Relaxed crystal structures

HoZrN2 (R-3m), relaxed in r2SCAN:
{"group": "R-3m", "cell": {"a": 3.314, "c": 16.39}, "sites": [["Ho", "3a", 0, 0, 0], ["Zr", "3b", 0, 0, 0.5], ["N", "6c", 0, 0, 0.2446]]}

Li3Zr3N5 (R3m), relaxed in r2SCAN:
{"group": "R3m", "cell": {"a": 3.281, "c": 40.451}, "sites": [["Zr", "3a", 0, 0, 0], ["Zr", "3a", 0, 0, 0.1363], ["Zr", "3a", 0, 0, 0.8738], ["N", "3a", 0, 0, 0.3661], ["N", "3a", 0, 0, 0.7757], ["N", "3a", 0, 0, 0.5018], ["N", "3a", 0, 0, 0.2277], ["N", "3a", 0, 0, 0.6397], ["Li", "3a", 0, 0, 0.7164], ["Li", "3a", 0, 0, 0.4159], ["Li", "3a", 0, 0, 0.2788]]}

LiZr2N3 (C2/m), relaxed in r2SCAN:
{"group": "C2/m", "cell": {"a": 5.601, "b": 9.664, "c": 5.534, "beta": 109.77}, "sites": [["Li", "4g", 0, 0.1607, 0], ["Zr", "2b", 0, 0.5, 0], ["Zr", "2c", 0, 0, 0.5], ["Zr", "4h", 0, 0.3309, 0.5], ["N", "4i", 0.2719, 0, 0.2619], ["N", "8j", 0.248, 0.3418, 0.2699]]}

Li5Zr4N7 (R3m), relaxed in r2SCAN:
{"group": "R3m", "cell": {"a": 3.28, "c": 56.71}, "sites": [["Zr", "3a", 0, 0, 0], ["Zr", "3a", 0, 0, 0.0966], ["Zr", "3a", 0, 0, 0.1929], ["Zr", "3a", 0, 0, 0.91], ["N", "3a", 0, 0, 0.3562], ["N", "3a", 0, 0, 0.7432], ["N", "3a", 0, 0, 0.4525], ["N", "3a", 0, 0, 0.8394], ["N", "3a", 0, 0, 0.5488], ["N", "3a", 0, 0, 0.2578], ["N", "3a", 0, 0, 0.647], ["Li", "3a", 0, 0, 0.7029], ["Li", "3a", 0, 0, 0.3923], ["Li", "3a", 0, 0, 0.7993], ["Li", "3a", 0, 0, 0.4886], ["Li", "3a", 0, 0, 0.2946]]}

LiZr2N3 (R3m), relaxed in r2SCAN:
{"group": "R3m", "cell": {"a": 3.272, "c": 24.061}, "sites": [["Zr", "3a", 0, 0, 0], ["Zr", "3a", 0, 0, 0.786], ["N", "3a", 0, 0, 0.3901], ["N", "3a", 0, 0, 0.1561], ["N", "3a", 0, 0, 0.6233], ["Li", "3a", 0, 0, 0.2381]]}

Li3Zr5N7 (P3m1), relaxed in r2SCAN:
{"group": "P3m1", "cell": {"a": 3.257, "c": 18.849}, "sites": [["Zr", "1a", 0, 0, 0], ["N", "1b", "1/3", "2/3", 0.0752], ["Zr", "1c", "2/3", "1/3", 0.1467], ["N", "1a", 0, 0, 0.2107], ["Li", "1b", "1/3", "2/3", 0.2577], ["Li", "1a", 0, 0, 0.3258], ["N", "1b", "1/3", "2/3", 0.3701], ["Zr", "1c", "2/3", "1/3", 0.4358], ["N", "1a", 0, 0, 0.5061], ["Zr", "1b", "1/3", "2/3", 0.5757], ["N", "1c", "2/3", "1/3", 0.6456], ["Zr", "1a", 0, 0, 0.7252], ["N", "1b", "1/3", "2/3", 0.773], ["Li", "1b", "1/3", "2/3", 0.8773], ["N", "1c", "2/3", "1/3", 0.9436]]}

ZrSnN2 (R3m), relaxed in r2SCAN:
{"group": "R3m", "cell": {"a": 3.303, "c": 21.142}, "sites": [["Zr", "3a", 0, 0, 0], ["N", "3a", 0, 0, 0.3689], ["N", "3a", 0, 0, 0.5868], ["Sn", "3a", 0, 0, 0.8567]]}

ZrSnN2 (R3m), relaxed in r2SCAN:
{"group": "R3m", "cell": {"a": 3.322, "c": 20.75}, "sites": [["Zr", "3a", 0, 0, 0], ["N", "3a", 0, 0, 0.703], ["N", "3a", 0, 0, 0.2555], ["Sn", "3a", 0, 0, 0.5268]]}

Zr2Ge2N5 (P-3m1), relaxed in r2SCAN:
{"group": "P-3m1", "cell": {"a": 3.185, "c": 12.52}, "sites": [["N", "1a", 0, 0, 0], ["Zr", "2d", "1/3", "2/3", 0.1086], ["N", "2d", "2/3", "1/3", 0.2015], ["Ge", "2d", "2/3", "1/3", 0.3502], ["N", "2d", "1/3", "2/3", 0.3927]]}

Li7Zr2N5 (R3m), relaxed in r2SCAN:
{"group": "R3m", "cell": {"a": 3.309, "c": 42.676}, "sites": [["N", "3a", 0, 0, 0.3333], ["Li", "3a", 0, 0, 0.6662], ["Li", "3a", 0, 0, 0.0238], ["Li", "3a", 0, 0, 0.3845], ["N", "3a", 0, 0, 0.0728], ["Zr", "3a", 0, 0, 0.7672], ["N", "3a", 0, 0, 0.4622], ["Li", "3a", 0, 0, 0.1499], ["Li", "3a", 0, 0, 0.5094], ["N", "3a", 0, 0, 0.2024], ["Zr", "3a", 0, 0, 0.5654], ["N", "3a", 0, 0, 0.9267], ["Li", "3a", 0, 0, 0.2807], ["Li", "3a", 0, 0, 0.9749]]}

RbZr2N3 (I4/mmm), relaxed in r2SCAN:
{"group": "I4/mmm", "cell": {"a": 4.18, "c": 11.033}, "sites": [["Rb", "2b", 0, 0, 0.5], ["Zr", "4e", 0, 0, 0.1823], ["N", "2a", 0, 0, 0], ["N", "4d", 0, 0.5, 0.25]]}
